Relaxed structures: TiAl(101) on MgF2(101) (rutile structure)

The metal film is strained to fit the substrate, and the learned potential PET-MAD placed it. DFT then relaxed the substrate's upper half and the film's two nearest planes, with the rest of the film rigid.

The substrate's slab alone (32 F and 16 Mg atoms), relaxed in r2SCAN+rVV10:
48
Lattice="-5.5163 0 0 0 -9.2085 0 0 0 29.4486" pbc="T T F"
F -4.519 -5.987 5.502
F -1.76 -5.523 5.5
F -4.519 -1.383 5.502
F -1.76 -0.919 5.5
Mg -0.538 -6.774 6.284
Mg -3.295 -4.739 6.286
Mg -0.538 -2.17 6.284
Mg -3.295 -0.135 6.286
F -4.936 -8.308 6.948
F -2.177 -7.807 6.948
F -4.936 -3.704 6.948
F -2.177 -3.202 6.948
F -0.666 -6 8.078
F -3.423 -5.511 8.079
F -0.666 -1.396 8.078
F -3.423 -0.907 8.079
Mg -5.024 -9.181 8.784
Mg -2.265 -6.935 8.786
Mg -5.024 -4.577 8.784
Mg -2.265 -2.331 8.786
F -1.098 -8.3 9.56
F -3.857 -7.815 9.56
F -1.098 -3.696 9.56
F -3.857 -3.211 9.56
F -2.34 -5.998 10.561
F -5.098 -5.513 10.561
F -2.34 -1.394 10.561
F -5.098 -0.908 10.561
Mg -3.933 -6.878 11.335
Mg -1.173 -4.632 11.334
Mg -3.933 -2.274 11.335
Mg -1.173 -0.027 11.334
F -2.776 -8.302 12.041
F -0.017 -7.812 12.043
F -2.776 -3.698 12.041
F -0.017 -3.207 12.043
F -4.018 -6.009 13.174
F -1.258 -5.498 13.174
F -4.018 -1.405 13.174
F -1.258 -0.894 13.174
Mg -2.9 -9.074 13.835
Mg -0.142 -7.038 13.835
Mg -2.9 -4.47 13.835
Mg -0.142 -2.434 13.835
F -4.441 -8.294 14.618
F -1.684 -7.816 14.618
F -4.441 -3.69 14.618
F -1.684 -3.212 14.618

The strained film alone (16 Al and 16 Ti atoms), relaxed in r2SCAN+rVV10:
32
Lattice="-5.5163 0 0 0 -9.2085 0 0 0 29.4486" pbc="T T F"
Al -1.856 -8.893 16.619
Al -3.235 -6.591 16.619
Al -4.614 -4.289 16.619
Al -0.477 -1.986 16.619
Ti -4.599 -8.895 16.815
Ti -0.462 -6.592 16.815
Ti -1.841 -4.29 16.815
Ti -3.22 -1.988 16.815
Al -4.624 -7.33 19.093
Ti -1.873 -7.331 19.096
Ti -3.252 -5.029 19.096
Al -0.486 -5.028 19.093
Ti -4.632 -2.727 19.096
Al -1.865 -2.726 19.093
Al -3.245 -0.424 19.093
Ti -0.494 -0.425 19.096
Ti -3.274 -8.07 21.438
Al -0.516 -8.07 21.438
Ti -4.653 -5.768 21.438
Al -1.895 -5.768 21.438
Al -3.274 -3.466 21.438
Ti -0.516 -3.466 21.438
Al -4.653 -1.164 21.438
Ti -1.895 -1.164 21.438
Ti -4.613 -8.815 23.746
Al -1.855 -8.815 23.746
Al -3.234 -6.513 23.746
Ti -0.476 -6.513 23.746
Al -4.613 -4.211 23.746
Ti -1.855 -4.211 23.746
Ti -3.234 -1.909 23.746
Al -0.476 -1.909 23.746
